Relaxed crystal structures

Cu2PdO3 (P42/mmc), relaxed in r2SCAN+U:
{"group": "P4_2/mmc", "cell": {"a": 2.953, "c": 15.71}, "sites": [["Pd", "2c", 0, 0.5, 0], ["Cu", "4i", 0, 0.5, 0.3311], ["O", "2e", 0, 0, 0.25], ["O", "4g", 0, 0, 0.0881]]}

Cu2PdO3 (Cccm), relaxed in r2SCAN+U:
{"group": "Cccm", "cell": {"a": 4.191, "b": 12.401, "c": 5.231}, "sites": [["Pd", "4e", 0.25, 0.25, 0], ["Cu", "8l", 0.737, 0.4174, 0], ["O", "8h", 0, 0.3403, 0.25], ["O", "4a", 0, 0, 0.25]]}

Cu2PtO3 (Cccm), relaxed in r2SCAN+U:
{"group": "Cccm", "cell": {"a": 4.212, "b": 12.513, "c": 5.225}, "sites": [["Pt", "4e", 0.25, 0.25, 0], ["Cu", "8l", 0.7305, 0.4165, 0], ["O", "8h", 0, 0.3402, 0.25], ["O", "4a", 0, 0, 0.25]]}

Cu3GeO4 (C2/m), relaxed in r2SCAN+U:
{"group": "C2/m", "cell": {"a": 11.63, "b": 2.871, "c": 5.543, "beta": 104.13}, "sites": [["Ge", "2a", 0, 0, 0], ["Cu", "2d", 0, 0.5, 0.5], ["Cu", "4i", 0.2386, 0, 0.7916], ["O", "4i", 0.0738, 0, 0.7278], ["O", "4i", 0.5974, 0, 0.1588]]}

Cu3PdO3 (C2/c), relaxed in r2SCAN+U:
{"group": "C2/c", "cell": {"a": 8.377, "b": 8.393, "c": 6.552, "beta": 130.45}, "sites": [["Pd", "4a", 0, 0, 0], ["Cu", "4c", 0.25, 0.25, 0], ["Cu", "4b", 0, 0.5, 0], ["Cu", "4d", 0.25, 0.25, 0.5], ["O", "4e", 0, 0.8669, 0.25], ["O", "8f", 0.2673, 0.1291, 0.2738]]}

Cu2PdO3 (C2/c), relaxed in r2SCAN+U:
{"group": "C2/c", "cell": {"a": 12.54, "b": 4.158, "c": 6.701, "beta": 128.78}, "sites": [["Pd", "4a", 0, 0, 0], ["Cu", "8f", 0.3342, 0.9854, -0.0022], ["O", "4e", 0, 0.7328, 0.25], ["O", "8f", 0.1699, 0.2624, 0.2527]]}
